Relaxed crystal structures

Mn4Fe (I4/m), relaxed in r2SCAN:
{"group": "I4/m", "cell": {"a": 6.355, "c": 3.215}, "sites": [["Fe", "2a", 0, 0, 0], ["Mn", "8h", 0.2065, 0.3988, 0]]}

Mn4B (Pm-3m), relaxed in r2SCAN:
{"group": "Pm-3m", "cell": {"a": 4.033}, "sites": [["Mn", "1a", 0, 0, 0], ["Mn", "3c", 0, 0.5, 0.5], ["B", "1b", 0.5, 0.5, 0.5]]}

Mn2B (Cmcm), relaxed in r2SCAN:
{"group": "Cmcm", "cell": {"a": 2.979, "b": 13.702, "c": 2.963}, "sites": [["Mn", "4c", 0, 0.4188, 0.25], ["Mn", "4c", 0, 0.2018, 0.25], ["B", "4c", 0, 0.0383, 0.25]]}

Mn9Fe (C2/m), relaxed in r2SCAN:
{"group": "C2/m", "cell": {"a": 9.526, "b": 3.052, "c": 9.689, "beta": 88.94}, "sites": [["Fe", "2a", 0, 0, 0], ["Mn", "2d", 0, 0.5, 0.5], ["Mn", "4i", 0.091, 0, 0.2889], ["Mn", "4i", 0.2055, 0, 0.6071], ["Mn", "4i", 0.3035, 0, 0.9057], ["Mn", "4i", 0.3982, 0, 0.1854]]}

Mn8B (Fm-3m), relaxed in r2SCAN:
{"group": "Fm-3m", "cell": {"a": 7.749}, "sites": [["Mn", "8c", 0.25, 0.25, 0.25], ["Mn", "24e", 0.2569, 0, 0], ["B", "4a", 0, 0, 0]]}

Mn6Fe (I4/mmm), relaxed in r2SCAN:
{"group": "I4/mmm", "cell": {"a": 3.004, "c": 21.718}, "sites": [["Fe", "2a", 0, 0, 0], ["Mn", "4e", 0, 0, 0.4338], ["Mn", "4e", 0, 0, 0.1356], ["Mn", "4e", 0, 0, 0.2884]]}

Mn5Fe (C2/m), relaxed in r2SCAN:
{"group": "C2/m", "cell": {"a": 9.165, "b": 3.183, "c": 5.814, "beta": 108.27}, "sites": [["Fe", "2a", 0, 0, 0], ["Mn", "2c", 0, 0, 0.5], ["Mn", "4i", 0.3353, 0, 0.159], ["Mn", "4i", 0.338, 0, 0.6782]]}

MnFeB4 (Cmmm), relaxed in r2SCAN:
{"group": "Cmmm", "cell": {"a": 7.059, "b": 9.053, "c": 3.111}, "sites": [["Mn", "4i", 0, 0.2994, 0], ["Fe", "4g", 0.1736, 0, 0], ["B", "4h", 0.379, 0, 0.5], ["B", "4j", 0, 0.0948, 0.5], ["B", "8q", 0.2269, 0.1594, 0.5]]}
